Relaxed structures from a DFT study of the Ga vacancy at the threading mixed (a+c) dislocation in GaN (P63mc)

They can include metastable forms and reference structures, such as a clean host or a free molecule. Learned potentials proposed many of the starting structures, and made any amorphous part.

The defect in the dipole's cell (Ga335N336, net moment 1 μB), relaxed in r2SCAN:
671
Lattice="19.2073 -19.3712 2.4399 18.9034 19.3712 -3.2153 0 0 10.3674" pbc="T T T"
N 16.955 11.99 -1.871
N 24.862 9.227 -1.848
N 20.172 11.981 -1.751
N 23.34 11.992 -1.775
N 15.473 14.84 -1.83
N 21.722 9.21 -1.748
N 18.721 14.767 -1.67
Ga 13.678 10.157 -1.559
N 21.917 14.761 -1.638
N 20.616 17.536 -1.452
N 17.437 17.576 -1.475
Ga 28.049 7.489 -1.397
Ga 16.898 10.114 -1.274
Ga 26.454 10.174 -1.329
Ga 15.338 12.944 -1.329
Ga 24.937 12.92 -1.169
Ga 18.564 7.348 -1.124
Ga 24.935 7.422 -1.135
Ga 20.123 10.13 -1.134
Ga 23.309 10.157 -1.149
Ga 18.573 12.897 -1.132
Ga 21.775 12.906 -1.082
Ga 26.678 4.712 -1.009
Ga 21.779 7.385 -1.05
Ga 17.147 15.702 -1.021
Ga 20.369 4.612 -0.883
Ga 23.556 4.645 -0.884
Ga 20.353 15.673 -0.949
Ga 35.306 0.974 -0.689
Ga 32.173 1.259 -0.675
Ga 28.612 2.112 -0.714
Ga 19.068 18.456 -0.746
Ga 19.157 1.824 -0.601
Ga 22.321 1.865 -0.596
Ga 25.479 1.912 -0.634
Ga 30.318 -0.533 -0.521
N 32.271 4.542 -0.511
Ga 34.058 3.796 -0.354
Ga 21.068 -0.927 -0.278
Ga 24.228 -0.891 -0.298
Ga 27.367 -0.81 -0.316
N 7.057 4.637 -0.299
Ga 12.849 0.544 -0.123
N 10.335 4.573 -0.124
N 8.848 7.39 -0.077
Ga 26.214 -3.639 0.029
Ga 9.872 0.845 0.025
Ga 3.545 0.92 0.024
Ga 6.716 0.915 0.025
N 31.308 -4.403 0.103
N 10.517 10.198 0.089
Ga 29.489 -3.577 0.237
Ga 5.416 3.695 0.237
N 12.113 7.32 0.211
Ga 16.793 -3.794 0.316
Ga 8.635 3.664 0.317
N 13.695 4.413 0.389
Ga 7.192 6.464 0.434
N 13.723 10.171 0.414
Ga 11.914 3.577 0.547
N 29.568 4.801 0.546
N 28.011 7.465 0.548
Ga 10.419 6.409 0.627
N 15.336 7.276 0.593
N 26.416 10.182 0.617
N 15.374 12.963 0.639
Ga 31.273 -6.3 0.715
N 12.199 -4.761 0.725
N 16.923 10.116 0.692
Ga 15.394 -6.579 0.822
N 18.582 7.326 0.84
N 24.92 7.412 0.812
N 20.126 10.13 0.824
N 23.292 10.162 0.802
N 18.574 12.912 0.829
N 24.897 12.945 0.781
N 10.637 -7.422 0.899
N 17.155 4.502 0.947
N 26.655 4.677 0.944
N 21.784 7.37 0.906
Ga 12.079 9.198 0.857
N 21.753 12.924 0.872
N 17.128 15.725 0.94
N 33.472 -1.654 0.961
Ga 31.145 3.953 0.988
Ga 13.671 6.283 1.01
N 20.32 15.701 1.007
N 20.395 4.579 1.078
N 23.564 4.619 1.07
Ga 29.62 6.607 1.077
Ga 28.027 9.281 1.125
Ga 13.694 12.047 1.062
Ga 13.843 -4.054 1.183
Ga 33.122 -3.536 1.223
N 28.638 2.045 1.242
Ga 15.28 9.167 1.187
N 19.034 18.492 1.208
N 7.548 -7.382 1.259
Ga 12.274 -6.572 1.337
N 9.22 -4.657 1.274
N 35.305 1.049 1.27
N 32.162 1.374 1.26
N 25.505 1.874 1.322
Ga 16.934 11.977 1.346
N 30.291 -0.576 1.408
N 16.025 1.628 1.367
N 19.184 1.779 1.358
N 22.349 1.832 1.361
Ga 16.965 6.399 1.417
Ga 26.524 6.53 1.416
Ga 18.519 9.196 1.415
Ga 24.891 9.248 1.39
Ga 15.446 14.796 1.381
Ga 10.689 -9.221 1.526
N 6.154 -4.605 1.501
Ga 21.729 9.223 1.483
Ga 20.16 11.974 1.475
Ga 23.343 11.991 1.459
N 11.198 -1.977 1.565
N 27.382 -0.856 1.635
Ga 15.654 3.496 1.622
N 34.053 3.941 1.622
Ga 20.21 6.449 1.577
Ga 23.396 6.478 1.574
Ga 18.698 14.743 1.551
Ga 21.898 14.746 1.591
N 4.885 -1.831 1.749
N 8.05 -1.845 1.681
N 14.767 -1.36 1.71
N 17.913 -1.058 1.732
N 21.092 -0.966 1.678
N 24.254 -0.927 1.657
Ga 35.129 -0.838 1.7
Ga 28.259 3.88 1.661
Ga 17.42 17.538 1.749
Ga 9.16 -6.493 1.795
N 12.834 0.572 1.807
Ga 18.843 3.652 1.77
Ga 22.032 3.698 1.81
Ga 25.178 3.737 1.761
Ga 20.591 17.514 1.775
Ga 10.826 -3.814 1.851
N 23.036 -3.715 1.949
Ga 32.119 -0.577 1.851
N 19.876 -3.751 2.021
N 26.244 -3.679 1.991
N 3.571 0.944 1.98
N 6.741 0.942 1.98
N 9.888 0.885 1.976
Ga 27.151 1.024 2.035
Ga 30.288 1.346 2.033
Ga 33.788 2.08 2.031
N 19.853 -14.725 2.132
N 23.038 -14.73 2.09
Ga 7.759 -3.702 2.137
Ga 17.685 0.826 2.121
Ga 20.821 0.909 2.102
Ga 23.98 0.946 2.085
N 21.602 -11.985 2.231
N 24.808 -11.976 2.229
N 23.256 -9.231 2.24
N 21.617 -6.491 2.177
N 24.812 -6.465 2.165
N 29.511 -3.587 2.183
N 5.445 3.719 2.196
N 16.711 -14.655 2.268
N 20.075 -9.25 2.328
N 26.476 -9.208 2.307
N 28.052 -6.414 2.317
N 16.77 -3.879 2.253
Ga 4.623 -3.689 2.251
Ga 14.655 0.579 2.258
N 8.668 3.699 2.279
N 18.435 -11.972 2.366
N 18.465 -6.54 2.358
Ga 19.564 -1.886 2.448
Ga 22.725 -1.844 2.399
Ga 25.887 -1.798 2.398
Ga 29.041 -1.702 2.355
Ga 12.879 -1.398 2.409
Ga 9.698 -0.999 2.383
Ga 6.509 -0.928 2.442
N 7.219 6.484 2.395
Ga 19.577 -18.448 2.478
Ga 16.396 -2.032 2.537
Ga 3.333 -0.922 2.469
N 11.948 3.595 2.505
N 16.914 -9.264 2.586
N 10.457 6.428 2.595
Ga 18.272 -15.674 2.749
Ga 21.433 -15.684 2.678
N 15.259 -11.974 2.683
N 31.339 -6.303 2.693
Ga 21.492 -4.627 2.687
Ga 24.669 -4.591 2.668
Ga 11.557 1.701 2.71
Ga 2.016 1.848 2.694
Ga 8.372 1.818 2.713
Ga 5.191 1.85 2.689
Ga 23.196 -12.913 2.82
Ga 23.23 -7.378 2.83
N 15.332 -6.554 2.76
Ga 27.924 -4.515 2.796
N 31.195 3.692 2.786
N 12.116 9.191 2.83
Ga 20.026 -12.924 2.884
Ga 21.679 -10.16 2.907
Ga 24.86 -10.134 2.892
Ga 20.08 -7.415 2.931
Ga 26.435 -7.339 2.892
Ga 18.387 -4.685 2.852
Ga 7.079 4.61 2.922
Ga 32.724 4.779 2.913
Ga 28.076 -10.121 3.023
N 13.769 -9.233 2.994
N 13.725 -3.772 3.001
N 13.74 6.297 2.988
N 29.601 6.452 3.012
N 13.718 12.057 3.036
Ga 16.895 -12.891 3.086
Ga 18.533 -10.17 3.076
Ga 29.675 -7.284 3.13
Ga 10.347 4.529 3.089
Ga 8.84 7.372 3.139
N 27.99 9.22 3.065
N 12.163 -11.906 3.221
Ga 16.957 -7.444 3.214
N 33.11 -3.533 3.177
N 15.313 9.165 3.16
N 12.21 -6.519 3.276
Ga 15.315 -4.716 3.324
Ga 31.36 -4.436 3.342
N 24.869 9.224 3.336
Ga 10.485 10.184 3.3
N 16.957 11.988 3.313
Ga 15.387 -10.156 3.397
N 16.995 6.377 3.384
N 26.491 6.481 3.357
Ga 12.078 7.292 3.421
N 18.536 9.19 3.377
N 21.726 9.209 3.436
N 20.174 11.979 3.433
N 23.342 11.989 3.409
N 15.475 14.834 3.353
N 10.63 -9.2 3.466
N 15.56 3.522 3.549
N 20.206 6.425 3.535
N 23.375 6.445 3.526
N 18.725 14.762 3.513
N 21.918 14.759 3.546
Ga 13.77 -12.805 3.567
N 35.103 -0.811 3.648
N 28.282 3.82 3.604
Ga 13.761 4.421 3.638
Ga 13.679 10.156 3.625
Ga 13.835 -7.44 3.663
N 9.102 -6.457 3.738
N 18.8 3.625 3.728
N 25.156 3.692 3.712
N 20.618 17.534 3.732
N 17.446 17.563 3.707
N 10.732 -3.732 3.787
N 32.096 -0.541 3.781
N 21.997 3.661 3.766
Ga 15.304 7.285 3.803
Ga 28.103 7.422 3.776
Ga 12.261 -10.104 3.869
Ga 29.996 4.66 3.947
Ga 16.9 10.112 3.91
Ga 26.471 10.154 3.855
Ga 15.339 12.94 3.854
Ga 12.347 -4.72 3.97
N 23.926 0.901 4.04
N 27.095 0.975 3.991
N 30.231 1.272 3.958
N 33.802 2.116 3.977
Ga 20.127 10.128 4.05
Ga 23.316 10.154 4.035
Ga 24.943 12.912 4.015
Ga 10.708 -7.408 4.141
N 7.695 -3.656 4.083
N 17.635 0.795 4.069
N 20.772 0.866 4.055
Ga 18.566 7.347 4.06
Ga 21.786 7.384 4.135
Ga 24.953 7.419 4.051
Ga 18.576 12.894 4.052
Ga 21.778 12.904 4.102
N 4.575 -3.654 4.203
Ga 33.463 -1.716 4.181
N 14.621 0.557 4.191
Ga 17.109 4.557 4.161
Ga 26.706 4.724 4.192
Ga 17.149 15.694 4.162
Ga 20.354 15.671 4.234
N 28.968 -1.797 4.31
N 12.827 -1.322 4.345
N 9.642 -0.949 4.343
Ga 20.373 4.613 4.302
Ga 23.568 4.646 4.303
N 19.597 -18.417 4.435
N 19.516 -1.932 4.402
N 22.678 -1.89 4.353
N 25.843 -1.851 4.353
N 3.287 -0.885 4.423
N 6.454 -0.884 4.398
Ga 19.069 18.453 4.437
Ga 7.579 -7.383 4.502
Ga 9.252 -4.683 4.516
N 16.396 -2.103 4.487
Ga 35.29 0.991 4.483
Ga 32.125 1.362 4.521
Ga 25.479 1.911 4.548
Ga 28.6 2.078 4.472
N 21.462 -15.66 4.632
N 21.447 -4.661 4.639
N 24.644 -4.624 4.628
Ga 15.996 1.714 4.588
Ga 19.157 1.825 4.582
N 1.975 1.885 4.648
N 5.151 1.888 4.645
Ga 22.321 1.867 4.587
N 18.301 -15.635 4.699
Ga 6.149 -4.621 4.737
Ga 30.337 -0.571 4.655
N 11.495 1.782 4.669
N 8.334 1.864 4.67
N 20.036 -12.9 4.833
N 23.214 -12.895 4.774
N 24.87 -10.129 4.85
N 23.215 -7.39 4.785
N 18.317 -4.729 4.796
N 27.914 -4.566 4.766
Ga 11.148 -2.064 4.797
N 32.665 4.97 4.809
N 21.673 -10.152 4.858
N 20.043 -7.425 4.878
N 26.44 -7.354 4.855
Ga 8.019 -1.879 4.907
Ga 14.739 -1.275 4.947
Ga 21.07 -0.924 4.905
Ga 24.231 -0.89 4.886
Ga 27.374 -0.816 4.871
Ga 34.164 3.81 4.926
N 7.061 4.637 4.885
N 16.895 -12.835 5.023
N 18.51 -10.152 5.019
N 28.102 -10.12 4.99
Ga 4.857 -1.853 4.977
Ga 17.893 -0.991 4.953
N 29.712 -7.3 5.104
Ga 12.849 0.543 5.061
N 10.337 4.572 5.06
N 8.851 7.389 5.107
Ga 18.054 -17.496 5.179
N 16.901 -7.45 5.154
Ga 23.014 -3.68 5.176
Ga 26.215 -3.641 5.212
Ga 9.873 0.844 5.208
Ga 3.546 0.919 5.207
Ga 6.717 0.913 5.208
Ga 23.076 -14.755 5.318
N 15.354 -10.12 5.331
N 15.203 -4.798 5.261
N 31.31 -4.404 5.291
Ga 19.867 -3.706 5.252
N 10.518 10.197 5.272
Ga 19.914 -14.756 5.365
Ga 21.622 -6.463 5.409
Ga 24.797 -6.439 5.391
Ga 29.486 -3.579 5.421
Ga 5.422 3.693 5.422
N 12.115 7.32 5.394
Ga 16.803 -14.692 5.488
N 13.761 -12.795 5.483
Ga 21.641 -11.995 5.463
Ga 24.821 -11.985 5.454
Ga 23.265 -9.221 5.469
Ga 26.464 -9.203 5.528
Ga 28.017 -6.396 5.536
Ga 16.796 -3.789 5.497
Ga 8.637 3.663 5.501
Ga 18.512 -11.982 5.609
Ga 20.112 -9.237 5.565
N 13.764 -7.461 5.603
Ga 18.497 -6.5 5.596
N 13.696 4.414 5.573
Ga 7.195 6.464 5.619
N 13.724 10.17 5.598
Ga 11.915 3.577 5.731
N 28.061 7.428 5.711
N 12.2 -10.115 5.806
Ga 16.984 -9.248 5.821
Ga 10.42 6.409 5.811
N 15.338 7.275 5.777
N 26.431 10.168 5.798
N 15.375 12.96 5.823
Ga 15.413 -11.928 5.912
Ga 31.273 -6.303 5.899
N 12.199 -4.761 5.908
N 30.07 4.683 5.947
N 16.925 10.115 5.876
Ga 15.399 -6.574 6.005
N 18.588 7.325 6.024
N 24.951 7.401 5.999
Ga 12.079 9.198 6.041
N 20.13 10.127 6.008
N 23.301 10.157 5.986
N 18.576 12.91 6.013
N 24.901 12.94 5.963
N 10.64 -7.429 6.081
N 33.479 -1.667 6.143
N 17.16 4.503 6.131
N 26.752 4.675 6.129
N 21.797 7.367 6.09
N 21.756 12.922 6.056
N 17.128 15.72 6.123
Ga 13.845 -9.251 6.241
Ga 13.672 6.283 6.194
Ga 29.702 6.553 6.176
Ga 13.694 12.046 6.246
N 20.32 15.7 6.191
N 20.409 4.579 6.263
N 23.602 4.616 6.256
Ga 28.048 9.255 6.292
N 7.556 -7.396 6.445
Ga 13.843 -4.055 6.362
Ga 33.119 -3.546 6.4
N 35.311 1.017 6.443
N 28.641 1.998 6.409
Ga 15.281 9.167 6.371
N 19.03 18.491 6.391
Ga 12.269 -11.895 6.472
Ga 12.273 -6.572 6.519
N 9.221 -4.66 6.456
N 32.149 1.354 6.478
N 19.187 1.781 6.541
N 22.354 1.834 6.544
N 25.514 1.874 6.504
Ga 16.935 11.975 6.529
N 30.299 -0.627 6.589
N 16.026 1.63 6.55
Ga 16.968 6.399 6.601
Ga 26.571 6.523 6.601
Ga 18.522 9.195 6.598
Ga 24.903 9.241 6.572
Ga 23.346 11.988 6.642
Ga 15.445 14.792 6.564
Ga 10.698 -9.226 6.713
N 6.157 -4.611 6.685
N 11.2 -1.978 6.748
Ga 28.43 3.867 6.731
Ga 21.735 9.221 6.666
Ga 20.162 11.973 6.659
Ga 18.698 14.742 6.735
N 24.256 -0.922 6.841
N 27.384 -0.855 6.823
Ga 15.659 3.497 6.807
N 34.028 3.824 6.829
Ga 32.158 4.635 6.828
Ga 20.219 6.449 6.76
Ga 23.415 6.475 6.755
Ga 21.899 14.745 6.775
N 4.886 -1.833 6.933
N 8.051 -1.846 6.864
N 14.771 -1.355 6.893
N 17.916 -1.053 6.915
N 21.096 -0.961 6.862
Ga 35.136 -0.859 6.879
Ga 25.24 3.74 6.937
Ga 17.418 17.533 6.933
Ga 9.163 -6.497 6.979
Ga 10.825 -3.815 7.035
Ga 32.127 -0.59 7.024
N 12.834 0.571 6.991
Ga 18.852 3.654 6.953
Ga 22.054 3.701 6.992
Ga 20.589 17.513 6.958
N 18.017 -17.455 7.133
N 23.039 -3.711 7.133
Ga 30.269 1.281 7.144
N 19.882 -3.742 7.203
N 26.245 -3.68 7.175
N 3.57 0.944 7.164
N 6.741 0.941 7.164
N 9.888 0.885 7.16
Ga 27.153 1.032 7.226
Ga 33.795 2.008 7.225
N 19.883 -14.721 7.316
N 23.048 -14.729 7.274
N 24.814 -6.464 7.349
Ga 7.761 -3.704 7.321
Ga 17.687 0.83 7.304
Ga 20.824 0.914 7.286
Ga 23.985 0.953 7.267
N 16.788 -14.636 7.431
N 21.616 -11.982 7.415
N 24.813 -11.975 7.413
N 23.261 -9.228 7.424
N 21.623 -6.485 7.361
N 16.776 -3.869 7.434
Ga 4.625 -3.692 7.435
N 29.51 -3.599 7.371
Ga 14.655 0.581 7.442
N 5.441 3.72 7.381
N 20.089 -9.241 7.511
N 26.478 -9.208 7.49
N 18.48 -6.519 7.539
N 28.051 -6.418 7.501
Ga 29.036 -1.717 7.543
N 8.666 3.699 7.463
N 18.469 -11.957 7.553
Ga 19.567 -1.879 7.631
Ga 22.727 -1.84 7.581
Ga 25.887 -1.797 7.579
Ga 12.883 -1.403 7.594
Ga 9.7 -0.999 7.567
Ga 6.51 -0.928 7.626
N 7.216 6.485 7.579
Ga 19.577 -18.448 7.662
Ga 16.399 -2.024 7.719
Ga 3.334 -0.923 7.653
N 11.948 3.595 7.689
N 15.39 -11.822 7.837
N 16.95 -9.211 7.763
N 10.456 6.428 7.778
Ga 18.306 -15.668 7.94
Ga 21.449 -15.686 7.865
N 15.341 -6.534 7.943
N 31.338 -6.307 7.877
Ga 21.495 -4.623 7.87
Ga 24.67 -4.59 7.852
Ga 11.557 1.7 7.894
Ga 2.013 1.847 7.878
Ga 8.371 1.818 7.897
Ga 5.191 1.85 7.873
Ga 23.204 -12.913 8.005
Ga 23.232 -7.376 8.014
Ga 18.393 -4.671 8.036
Ga 27.922 -4.521 7.98
N 12.116 9.192 8.014
Ga 20.043 -12.92 8.071
Ga 21.685 -10.157 8.091
Ga 24.863 -10.134 8.076
Ga 20.085 -7.408 8.115
Ga 26.435 -7.341 8.076
Ga 7.076 4.61 8.106
N 29.517 6.579 8.125
Ga 28.077 -10.122 8.207
N 13.788 -9.202 8.182
N 13.723 -3.76 8.18
N 13.739 6.297 8.172
N 27.966 9.255 8.237
N 13.717 12.059 8.22
Ga 16.921 -12.876 8.266
Ga 18.543 -10.157 8.257
Ga 29.675 -7.285 8.314
Ga 10.346 4.529 8.272
Ga 8.838 7.373 8.323
N 15.312 9.166 8.344
N 12.187 -11.809 8.392
Ga 16.974 -7.41 8.4
N 33.108 -3.541 8.356
N 12.208 -6.505 8.459
Ga 15.317 -4.699 8.506
Ga 31.353 -4.438 8.522
N 26.478 6.484 8.549
Ga 10.484 10.185 8.484
Ga 15.434 -10.078 8.603
N 16.993 6.377 8.567
Ga 12.077 7.293 8.604
N 18.534 9.191 8.56
Ga 13.874 -12.624 8.658
N 10.629 -9.175 8.652
N 15.559 3.522 8.732
N 28.21 3.77 8.663
N 31.509 4.372 8.728
N 20.202 6.425 8.717
N 23.364 6.443 8.706
Ga 13.839 -7.414 8.845
N 35.095 -0.823 8.833
Ga 13.76 4.421 8.82
N 9.097 -6.449 8.921
N 18.797 3.624 8.911
N 21.99 3.658 8.947
N 25.136 3.685 8.887
N 10.729 -3.727 8.971
N 32.07 -0.58 8.962
Ga 29.66 4.903 9.018
Ga 15.302 7.285 8.987
Ga 12.265 -10.056 9.073
N 30.277 1.369 9.097
Ga 12.347 -4.709 9.154
N 20.771 0.864 9.239
N 23.928 0.899 9.223
N 27.112 0.986 9.186
N 33.807 2.062 9.165
Ga 10.704 -7.392 9.328
N 7.693 -3.653 9.267
N 17.635 0.793 9.253
Ga 17.107 4.557 9.344
N 4.576 -3.656 9.386
Ga 33.457 -1.737 9.365
N 14.621 0.557 9.375
N 22.676 -1.891 9.536
N 25.841 -1.849 9.535
N 28.968 -1.774 9.492
N 12.826 -1.321 9.53
N 9.64 -0.947 9.526
N 19.596 -18.418 9.619
N 19.514 -1.936 9.586
N 3.286 -0.885 9.607
N 6.453 -0.882 9.581
Ga 7.583 -7.392 9.682
Ga 9.249 -4.679 9.701
N 16.394 -2.105 9.671
N 21.448 -15.66 9.82
N 21.444 -4.664 9.823
N 24.643 -4.623 9.812
Ga 15.996 1.713 9.772
N 1.972 1.885 9.832
N 5.149 1.889 9.828
N 18.262 -15.636 9.895
Ga 6.15 -4.624 9.919
N 27.915 -4.561 9.95
N 11.494 1.783 9.852
N 8.332 1.865 9.854
N 20.021 -12.905 10.022
N 23.207 -12.895 9.96
N 21.667 -10.155 10.043
N 24.867 -10.129 10.034
N 23.212 -7.391 9.969
N 26.44 -7.353 10.039
N 18.312 -4.737 9.982
Ga 11.146 -2.061 9.982
N 20.037 -7.432 10.063
Ga 8.017 -1.877 10.091
Ga 14.738 -1.276 10.131
Ga 17.892 -0.994 10.138
N 16.857 -12.869 10.21
N 18.497 -10.166 10.203
N 28.101 -10.119 10.173
Ga 4.856 -1.853 10.16
N 16.891 -7.471 10.344
N 29.711 -7.298 10.288
Ga 18.045 -17.503 10.356
N 15.198 -4.801 10.444
Ga 19.863 -3.712 10.438
Ga 23.011 -3.682 10.36
Ga 19.887 -14.761 10.549
Ga 23.068 -14.756 10.503
N 15.337 -10.177 10.547
N 13.678 -12.848 10.6
Ga 21.629 -11.999 10.647
Ga 24.817 -11.985 10.638
Ga 21.616 -6.467 10.593
Ga 24.794 -6.44 10.574
Ga 16.719 -14.715 10.691
Ga 20.1 -9.247 10.748
Ga 23.261 -9.223 10.653
Ga 26.463 -9.203 10.712
Ga 28.017 -6.394 10.72
Ga 18.477 -12.001 10.787
N 13.76 -7.467 10.786
Ga 18.489 -6.513 10.783
N 12.19 -10.117 11.012
Ga 16.965 -9.279 11.013
Ga 15.321 -12.032 11.094
Ga 13.84 -9.26 11.422
Ga 12.276 -11.923 11.625
N 18.013 -17.462 12.313
